Relaxed structures: Fm-3m Li2O(111) on Pm-3m SrTiO3(100)

5 cells of Li2O(111) on 3 of SrTiO3(100), with [1-21] along [011]; the film is strained by +2.6% and −1.3% in the plane and −0.1% along its normal. The learned potential PET-MAD placed the film on the substrate, for up to three pairs of terminations. DFT then relaxed up to 6 Å on each side of the interface, with the rest of the substrate held and the rest of the film rigid, and the same atoms of each slab alone.

The interface (70 Li, 80 O, 15 Sr and 15 Ti atoms), relaxed in r2SCAN+rVV10:
180
Lattice="3.902 3.902 0 -7.804 3.902 0 0 0 50.4" pbc="T T F"
O -1.954 1.948 7.011
O 1.948 1.948 7.011
O -1.954 5.85 7.011
Sr -7.8 3.904 7.22
Sr -3.898 3.904 7.22
Sr 0.004 3.904 7.22
Ti -1.95 1.952 8.912
Ti 1.952 1.952 8.912
Ti -1.95 5.854 8.912
O -0.001 1.949 8.957
O -5.854 3.9 8.956
O -1.952 3.9 8.956
O 1.95 3.9 8.956
O -3.903 5.851 8.957
O -0.001 5.851 8.957
O -1.952 1.949 10.923
O 1.95 1.949 10.923
O -1.952 5.851 10.923
Sr 0.002 0.001 10.965
Sr -3.9 3.903 10.965
Sr 0.002 3.903 10.965
O -3.902 1.951 12.858
Ti -1.951 1.951 12.858
O 0 1.951 12.858
Ti 1.951 1.951 12.858
O -5.853 3.902 12.858
O -1.951 3.902 12.858
O 1.951 3.902 12.858
O -3.902 5.853 12.858
Ti -1.951 5.853 12.858
Sr 0 0 14.809
O -1.951 1.951 14.809
O 1.951 1.951 14.809
Sr -3.902 3.902 14.809
Sr 0 3.902 14.809
O -1.951 5.853 14.809
O -3.902 1.951 16.76
Ti -1.951 1.951 16.76
O 0 1.951 16.76
Ti 1.951 1.951 16.76
O -5.853 3.902 16.76
O -1.951 3.902 16.76
O 1.951 3.902 16.76
O -3.902 5.853 16.76
Ti -1.951 5.853 16.76
Sr 0 0 18.711
O -1.951 1.951 18.711
O 1.951 1.951 18.711
Sr -3.902 3.902 18.711
Sr 0 3.902 18.711
O -1.951 5.853 18.711
O -3.886 1.944 20.635
Ti -1.959 1.944 20.58
O 1.944 3.918 20.636
O -0.024 1.951 20.681
Ti 1.952 1.952 20.713
O -5.853 3.907 20.677
O -1.951 3.878 20.681
O -3.897 5.852 20.677
Ti -1.952 5.856 20.713
Sr -0.007 3.897 22.528
O 1.933 2.022 22.593
Sr -3.93 3.928 22.571
O -1.881 5.836 22.593
Sr -3.878 7.777 22.571
O -2.009 1.894 22.652
Ti -1.939 1.964 24.438
O -5.999 3.91 24.442
O -3.896 5.71 24.442
O -0.036 1.984 24.594
O -1.92 3.869 24.595
O -3.916 1.962 24.709
O 1.956 3.891 24.708
Ti -5.743 5.822 24.744
Ti -1.985 5.965 24.745
Li -0.141 3.764 25.414
Li 0.07 0.402 25.669
Li -3.504 3.969 25.665
Li 1.807 3.657 26.648
O -5.63 5.658 26.587
Li -0.25 5.713 26.649
O -2.149 6.082 26.587
O 0.103 4.01 27.211
O -0.712 0.66 27.287
O -3.247 3.195 27.288
Li -5.028 3.797 27.537
Li -4.014 6.682 27.538
Li 0.34 2.127 27.572
Li -1.78 4.248 27.57
Li -2.375 1.532 27.87
Li -0.682 0.711 29.108
Li -3.197 3.227 29.108
Li 0.056 3.965 29.056
Li -5.504 5.532 29.165
Li -2.277 6.207 29.164
O 0.555 2.1 29.742
O -5.004 3.704 29.695
O -1.808 4.463 29.742
O -4.106 6.708 29.695
O -2.569 1.339 29.796
Li -1.279 2.629 30.363
Li 1.806 3.433 30.405
Li -6.749 4.168 30.399
Li -3.642 4.963 30.399
Li -0.475 5.714 30.405
Li -2.598 1.31 31.709
Li 0.523 2.09 31.709
Li -4.939 3.651 31.709
Li -1.818 4.431 31.709
Li -4.159 6.772 31.709
O -1.298 2.61 32.367
O 1.824 3.391 32.367
O -6.76 4.171 32.367
O -3.639 4.952 32.367
O -0.517 5.732 32.367
Li -0.777 0.789 33.025
Li -3.118 3.131 33.025
Li 0.003 3.911 33.025
Li -5.46 5.472 33.025
Li -2.338 6.252 33.025
Li -1.298 2.61 34.34
Li 1.824 3.391 34.34
Li -6.76 4.171 34.34
Li -3.639 4.952 34.34
Li -0.517 5.732 34.34
O -0.777 0.789 34.998
O -3.118 3.131 34.998
O 0.003 3.911 34.998
O -5.46 5.472 34.998
O -2.338 6.252 34.998
Li -2.598 1.31 35.656
Li 0.523 2.09 35.656
Li -4.939 3.651 35.656
Li -1.818 4.431 35.656
Li -4.159 6.772 35.656
Li -0.777 0.789 36.972
Li -3.118 3.131 36.972
Li 0.003 3.911 36.972
Li -5.46 5.472 36.972
Li -2.338 6.252 36.972
O -2.598 1.31 37.63
O 0.523 2.09 37.63
O -4.939 3.651 37.63
O -1.818 4.431 37.63
O -4.159 6.772 37.63
Li -1.298 2.61 38.288
Li 1.824 3.391 38.288
Li -6.76 4.171 38.288
Li -3.639 4.952 38.288
Li -0.517 5.732 38.288
Li 0.515 2.079 39.589
Li -4.948 3.64 39.589
Li -1.826 4.42 39.589
Li 1.295 5.201 39.589
Li -4.168 6.761 39.589
O -1.302 2.599 40.234
O 1.819 3.379 40.234
O -6.765 4.16 40.234
O -3.643 4.94 40.234
O -0.522 5.721 40.234
Li -0.791 0.773 40.889
Li -3.132 3.115 40.889
Li -0.01 3.895 40.889
Li -5.473 5.456 40.889
Li -2.351 6.236 40.889
Li -1.317 2.588 42.195
Li 1.805 3.369 42.195
Li -6.78 4.149 42.195
Li -3.658 4.929 42.195
Li -0.537 5.71 42.195
O -0.799 0.763 42.852
O -3.141 3.104 42.852
O -0.019 3.885 42.852
O -5.482 5.445 42.852
O -2.36 6.226 42.852
Li 0.49 2.054 43.475
Li -4.973 3.615 43.475
Li -1.851 4.396 43.475
Li 1.271 5.176 43.475
Li -4.192 6.737 43.475

The strained slab of Fm-3m Li2O(111) alone (70 Li and 35 O atoms), relaxed in r2SCAN+rVV10:
105
Lattice="3.902 3.902 0 -7.804 3.902 0 0 0 30.24" pbc="T T F"
Li -1.268 2.644 6.643
Li 1.854 3.425 6.643
Li -6.731 4.205 6.643
Li -3.609 4.986 6.643
Li -0.488 5.766 6.643
O -0.754 0.814 7.266
O -3.096 3.155 7.266
O 0.026 3.935 7.266
O -5.437 5.496 7.266
O -2.315 6.276 7.266
Li -2.579 1.333 7.924
Li 0.542 2.113 7.924
Li -4.92 3.674 7.924
Li -1.799 4.454 7.924
Li -4.14 6.796 7.924
Li -0.768 0.803 9.229
Li -3.11 3.144 9.229
Li 0.012 3.925 9.229
Li -5.451 5.486 9.229
Li -2.329 6.266 9.229
O -2.591 1.32 9.884
O 0.53 2.1 9.884
O -4.933 3.661 9.884
O -1.811 4.441 9.884
O -4.152 6.782 9.884
Li -1.293 2.62 10.53
Li 1.829 3.401 10.53
Li -6.755 4.181 10.53
Li -3.634 4.962 10.53
Li -0.512 5.742 10.53
Li -2.602 1.311 11.831
Li 0.519 2.091 11.831
Li -4.944 3.652 11.831
Li -1.822 4.433 11.831
Li -4.163 6.774 11.831
O -1.302 2.612 12.489
O 1.82 3.392 12.489
O -6.764 4.173 12.489
O -3.643 4.953 12.489
O -0.521 5.733 12.489
Li -0.781 0.791 13.147
Li -3.123 3.132 13.147
Li -0.001 3.912 13.147
Li -5.464 5.473 13.147
Li -2.342 6.254 13.147
Li -1.302 2.612 14.462
Li 1.82 3.392 14.462
Li -6.764 4.173 14.462
Li -3.643 4.953 14.462
Li -0.521 5.733 14.462
O -0.781 0.791 15.12
O -3.123 3.132 15.12
O -0.001 3.912 15.12
O -5.464 5.473 15.12
O -2.342 6.254 15.12
Li -2.602 1.311 15.778
Li 0.519 2.091 15.778
Li -4.944 3.652 15.778
Li -1.822 4.433 15.778
Li -4.163 6.774 15.778
Li -0.781 0.791 17.094
Li -3.123 3.132 17.094
Li -0.001 3.912 17.094
Li -5.464 5.473 17.094
Li -2.342 6.254 17.094
O -2.602 1.311 17.752
O 0.519 2.091 17.752
O -4.944 3.652 17.752
O -1.822 4.433 17.752
O -4.163 6.774 17.752
Li -1.302 2.612 18.41
Li 1.82 3.392 18.41
Li -6.764 4.173 18.41
Li -3.643 4.953 18.41
Li -0.521 5.733 18.41
Li 0.511 2.08 19.711
Li -4.952 3.641 19.711
Li -1.83 4.422 19.711
Li 1.291 5.202 19.711
Li -4.172 6.763 19.711
O -1.306 2.6 20.357
O 1.815 3.381 20.357
O -6.769 4.161 20.357
O -3.648 4.941 20.357
O -0.526 5.722 20.357
Li -0.795 0.775 21.011
Li -3.136 3.116 21.011
Li -0.014 3.896 21.011
Li -5.477 5.457 21.011
Li -2.356 6.237 21.011
Li -1.321 2.59 22.317
Li 1.8 3.37 22.317
Li -6.784 4.15 22.317
Li -3.662 4.931 22.317
Li -0.541 5.711 22.317
O -0.804 0.764 22.974
O -3.145 3.106 22.974
O -0.023 3.886 22.974
O -5.486 5.447 22.974
O -2.365 6.227 22.974
Li 0.486 2.056 23.597
Li -4.977 3.616 23.597
Li -1.855 4.397 23.597
Li 1.266 5.177 23.597
Li -4.196 6.738 23.597

The interface (70 Li, 80 O, 15 Sr and 15 Ti atoms), relaxed in r2SCAN+rVV10:
180
Lattice="3.902 3.902 0 -7.804 3.902 0 0 0 50.4" pbc="T T F"
O -3.856 1.979 6.929
O 0.046 1.979 6.929
O -5.815 3.936 6.923
O -1.913 3.936 6.923
O 1.989 3.936 6.923
O -3.856 5.881 6.929
Ti -2.012 1.905 7.017
Ti 1.89 1.905 7.017
Ti -2.012 5.807 7.017
Sr -3.937 3.886 8.757
Sr -0.035 3.886 8.757
Sr 3.867 3.886 8.757
O -1.932 1.957 8.857
O -5.834 5.859 8.857
O -1.932 5.859 8.857
Ti -1.994 1.948 10.825
Ti 1.908 1.948 10.825
O -3.88 1.952 10.808
O 0.022 1.952 10.808
O -5.825 3.902 10.808
O -1.923 3.902 10.808
O 1.979 3.902 10.808
Ti -1.994 5.85 10.825
O -3.88 5.854 10.808
Sr 0 0 12.747
O -1.951 1.951 12.747
O 1.951 1.951 12.747
Sr -3.902 3.902 12.747
Sr 0 3.902 12.747
O -1.951 5.853 12.747
O -3.902 1.951 14.698
Ti -1.951 1.951 14.698
O 0 1.951 14.698
Ti 1.951 1.951 14.698
O -5.853 3.902 14.698
O -1.951 3.902 14.698
O 1.951 3.902 14.698
O -3.902 5.853 14.698
Ti -1.951 5.853 14.698
Sr 0 0 16.649
O -1.951 1.951 16.649
O 1.951 1.951 16.649
Sr -3.902 3.902 16.649
Sr 0 3.902 16.649
O -1.951 5.853 16.649
O -3.902 1.951 18.6
Ti -1.951 1.951 18.6
O 0 1.951 18.6
Ti 1.951 1.951 18.6
O -5.853 3.902 18.6
O -1.951 3.902 18.6
O 1.951 3.902 18.6
O -3.902 5.853 18.6
Ti -1.951 5.853 18.6
O -1.938 1.964 20.519
Sr -3.914 3.9 20.505
Sr -0.01 3.892 20.507
Sr -3.904 7.792 20.505
O -5.827 5.827 20.551
O -1.977 5.879 20.551
O -3.898 1.96 22.433
O 1.961 3.906 22.433
Ti -1.981 1.923 22.483
O 0.001 1.944 22.468
Ti 1.926 1.929 22.547
O -1.957 3.902 22.468
Ti -1.975 5.829 22.547
O -5.857 3.905 22.573
O -3.899 5.848 22.573
Sr -3.87 3.788 24.268
Sr -0.049 3.855 24.284
Sr 3.787 3.935 24.268
O -1.958 1.944 24.397
O 1.888 2.091 24.459
O -1.811 5.79 24.459
Li -1.82 2.084 26.259
Li 1.662 2.55 26.286
Li -1.354 5.566 26.286
O -0.51 3.395 26.941
Li -4.207 4.496 26.964
Li -3.312 7.503 26.965
O -3.691 2.688 27.087
O 2.685 4.116 27.088
O -5.964 4.887 27.364
O -2.92 5.745 27.363
Li 0.746 4.651 27.561
Li 0.007 1.678 27.743
Li -2.227 3.912 27.742
Li -5.433 3.047 28.003
Li -4.761 6.276 28.003
Li -3.56 2.563 29.107
Li -0.497 3.409 29.142
Li 2.56 4.247 29.108
Li -6.037 4.925 29.248
Li -2.882 5.672 29.247
O -0.028 1.585 29.807
O -2.32 3.877 29.807
O 0.781 4.686 29.776
O -5.467 3.095 29.877
O -4.713 6.242 29.877
Li -1.815 2.091 30.485
Li 1.297 2.88 30.478
Li -4.177 4.377 30.495
Li -1.025 5.202 30.478
Li -3.43 7.532 30.495
Li -0.02 1.544 31.801
Li -5.483 3.105 31.801
Li -2.361 3.885 31.801
Li 0.76 4.666 31.801
Li -4.702 6.227 31.801
O -1.841 2.065 32.459
O 1.281 2.845 32.459
O -4.182 4.406 32.459
O -1.061 5.186 32.459
O -3.402 7.527 32.459
Li -3.662 2.585 33.117
Li -0.54 3.365 33.117
Li 2.581 4.146 33.117
Li -6.003 4.926 33.117
Li -2.881 5.706 33.117
Li -1.841 2.065 34.432
Li 1.281 2.845 34.432
Li -4.182 4.406 34.432
Li -1.061 5.186 34.432
Li -3.402 7.527 34.432
O -3.662 2.585 35.09
O -0.54 3.365 35.09
O 2.581 4.146 35.09
O -6.003 4.926 35.09
O -2.881 5.706 35.09
Li -0.02 1.544 35.748
Li -5.483 3.105 35.748
Li -2.361 3.885 35.748
Li 0.76 4.666 35.748
Li -4.702 6.227 35.748
Li -3.662 2.585 37.064
Li -0.54 3.365 37.064
Li 2.581 4.146 37.064
Li -6.003 4.926 37.064
Li -2.881 5.706 37.064
O -0.02 1.544 37.722
O -5.483 3.105 37.722
O -2.361 3.885 37.722
O 0.76 4.666 37.722
O -4.702 6.227 37.722
Li -1.841 2.065 38.38
Li 1.281 2.845 38.38
Li -4.182 4.406 38.38
Li -1.061 5.186 38.38
Li -3.402 7.527 38.38
Li -0.028 1.533 39.681
Li -5.491 3.094 39.681
Li -2.37 3.874 39.681
Li 0.752 4.655 39.681
Li -4.711 6.216 39.681
O -1.846 2.053 40.327
O 1.276 2.834 40.327
O -4.187 4.394 40.327
O -1.065 5.175 40.327
O -3.406 7.516 40.327
Li -3.675 2.569 40.981
Li -0.554 3.349 40.981
Li 2.568 4.13 40.981
Li -6.016 4.91 40.981
Li -2.895 5.69 40.981
Li -1.86 2.042 42.287
Li 1.261 2.823 42.287
Li -4.202 4.384 42.287
Li -1.08 5.164 42.287
Li -3.421 7.505 42.287
O -3.684 2.558 42.944
O -0.562 3.339 42.944
O 2.559 4.119 42.944
O -6.025 4.9 42.944
O -2.904 5.68 42.944
Li -0.053 1.509 43.567
Li -5.516 3.069 43.567
Li -2.394 3.85 43.567
Li 0.727 4.63 43.567
Li -4.736 6.191 43.567
